Relaxed structures: P-42m AgIn5Se8(001) on F-43m SiGe(110)

2 cells of AgIn5Se8(001) on 3 of SiGe(110), with [100] along [001]; the film is strained by +1.0% and −4.8% in the plane and +2.7% along its normal. The learned potential PET-MAD placed the film on the substrate, for up to three pairs of terminations. DFT then relaxed up to 6 Å on each side of the interface, with the rest of the substrate held and the rest of the film rigid, and the same atoms of each slab alone.

The interface (4 Ag, 36 Ge, 6 H, 20 In, 32 Se and 36 Si atoms), relaxed in r2SCAN+rVV10:
134
Lattice="0 5.5305 0 -11.7319 0 0 0 0 60.48" pbc="T T F"
H -11.718 0.519 7.194
H -7.808 0.519 7.194
H -3.897 0.519 7.194
H -9.77 3.64 7.164
H -5.859 3.64 7.164
H -1.949 3.64 7.164
Si -11.725 1.399 8.402
Si -7.814 1.399 8.402
Si -3.903 1.399 8.402
Ge -9.769 2.748 8.417
Ge -5.858 2.748 8.417
Ge -1.948 2.748 8.417
Ge -11.725 0.002 10.337
Ge -7.814 0.002 10.337
Ge -3.903 0.002 10.337
Si -9.771 4.153 10.336
Si -5.86 4.153 10.336
Si -1.95 4.153 10.336
Si -11.729 1.384 12.289
Si -7.819 1.384 12.289
Si -3.908 1.384 12.289
Ge -9.773 2.767 12.291
Ge -5.862 2.767 12.291
Ge -1.952 2.767 12.291
Ge -7.821 0 14.245
Ge -3.911 0 14.245
Ge 0 0 14.245
Si -9.777 4.148 14.245
Si -5.866 4.148 14.245
Si -1.955 4.148 14.245
Si -7.821 1.383 16.2
Si -3.911 1.383 16.2
Si 0 1.383 16.2
Ge -9.777 2.765 16.2
Ge -5.866 2.765 16.2
Ge -1.955 2.765 16.2
Ge -7.821 0 18.156
Ge -3.911 0 18.156
Ge 0 0 18.156
Si -9.777 4.148 18.156
Si -5.866 4.148 18.156
Si -1.955 4.148 18.156
Si -7.821 1.383 20.111
Si -3.911 1.383 20.111
Si 0 1.383 20.111
Ge -9.777 2.765 20.111
Ge -5.866 2.765 20.111
Ge -1.955 2.765 20.111
Ge -7.821 0 22.066
Ge -3.911 0 22.066
Ge 0 0 22.066
Si -9.777 4.148 22.066
Si -5.866 4.148 22.066
Si -1.955 4.148 22.066
Si -7.821 1.383 24.022
Si -3.911 1.383 24.022
Si 0 1.383 24.022
Ge -9.777 2.765 24.022
Ge -5.866 2.765 24.022
Ge -1.955 2.765 24.022
Si -1.934 4.186 25.914
Ge -3.939 5.49 25.911
Ge -11.71 0.01 25.995
Ge -7.817 0.013 26.026
Si -9.778 4.13 26.022
Si -5.886 4.129 26.003
Si -3.883 1.382 27.785
Ge -1.982 2.751 27.774
Si -0.067 1.337 28.003
Si -7.788 1.445 27.995
Ge -9.808 2.707 27.992
Ge -5.799 2.815 28.026
Ge -3.708 0.218 29.815
Si -2.16 3.885 29.826
Ge -0.17 5.22 29.822
Si -9.78 4.129 29.915
Si -5.693 4.425 29.885
Ge -7.833 5.516 29.895
Ag -2.902 2.088 31.398
Se -9.924 3.304 32.037
Se -5.247 3.685 32.028
Se -0.598 0.385 32.099
Se -7.71 0.707 32.201
In -4.144 0.66 33.315
In -7.503 3.428 33.296
In -1.521 3.391 33.283
In -10.104 0.491 33.413
Se -5.809 2.064 34.988
Se -11.534 2.175 35.071
Se -3.007 4.607 35.175
Se -8.919 4.536 35.281
In -7.25 0.61 36.513
In -1.384 0.61 36.513
Se -8.842 2.167 37.867
Se -2.977 2.167 37.867
Se -11.514 4.59 37.867
Se -5.648 4.59 37.867
In -10.179 0.613 39.554
In -4.313 0.613 39.554
In -7.248 3.379 39.601
In -1.382 3.379 39.601
Se -5.91 1.833 41.128
Se -0.044 1.833 41.128
Se -8.575 4.93 41.128
Se -2.709 4.93 41.128
Ag -10.176 3.383 42.536
Ag -4.31 3.383 42.536
Se -8.586 1.829 43.955
Se -2.72 1.829 43.955
Se -5.916 4.923 43.95
Se -0.05 4.923 43.95
In -10.185 0.611 45.525
In -4.319 0.611 45.525
In -7.251 3.379 45.479
In -1.385 3.379 45.479
Se -11.519 2.165 47.213
Se -5.653 2.165 47.213
Se -8.851 4.587 47.214
Se -2.985 4.587 47.214
In -7.25 0.61 48.562
In -1.384 0.61 48.562
Se -3.001 2.125 49.909
Se -8.831 2.193 49.927
Se -11.533 4.559 49.927
Se -5.627 4.629 49.909
In -10.181 0.611 51.563
In -7.153 3.363 51.65
In -4.312 0.612 51.677
In -1.478 3.386 51.652
Se -0.195 1.67 53.164
Se -5.763 1.995 53.225
Se -2.865 4.753 53.227
Se -8.431 5.078 53.16
Ag -10.182 3.376 53.38

The strained slab of P-42m AgIn5Se8(001) alone (4 Ag, 20 In and 32 Se atoms), relaxed in r2SCAN+rVV10:
56
Lattice="0 5.5305 0 -11.7319 0 0 0 0 35.84" pbc="T T F"
Ag -4.331 3.348 7.082
Se -8.74 1.974 7.231
Se -11.65 4.737 7.236
Se -2.579 1.649 7.299
Se -6.074 5.058 7.294
In -10.195 0.595 8.778
In -7.356 3.346 8.804
In -1.304 3.369 8.811
In -4.33 0.59 8.894
Se -5.685 2.169 10.53
Se -2.986 4.535 10.532
Se -8.888 4.606 10.546
Se -11.511 2.101 10.55
In -7.265 0.584 11.89
In -1.399 0.584 11.89
Se -8.858 2.141 13.245
Se -2.992 2.141 13.245
Se -11.529 4.564 13.245
Se -5.663 4.564 13.245
In -10.195 0.587 14.932
In -4.329 0.587 14.932
In -7.263 3.353 14.979
In -1.397 3.353 14.979
Se -5.926 1.807 16.506
Se -0.059 1.807 16.506
Se -8.591 4.904 16.506
Se -2.725 4.904 16.506
Ag -10.192 3.357 17.914
Ag -4.326 3.357 17.914
Se -8.602 1.803 19.333
Se -2.736 1.803 19.333
Se -5.932 4.897 19.328
Se -0.066 4.897 19.328
In -10.2 0.585 20.903
In -4.334 0.585 20.903
In -7.266 3.353 20.857
In -1.4 3.353 20.857
Se -11.534 2.139 22.591
Se -5.668 2.139 22.591
Se -8.866 4.561 22.592
Se -3 4.561 22.592
In -7.265 0.584 23.94
In -1.399 0.584 23.94
Se -3.017 2.099 25.287
Se -8.846 2.167 25.305
Se -11.549 4.533 25.305
Se -5.642 4.603 25.287
In -10.196 0.585 26.941
In -7.168 3.337 27.028
In -1.493 3.36 27.03
In -4.328 0.586 27.055
Se -0.211 1.644 28.542
Se -8.447 5.052 28.538
Se -5.779 1.969 28.603
Se -2.881 4.727 28.605
Ag -10.197 3.35 28.758
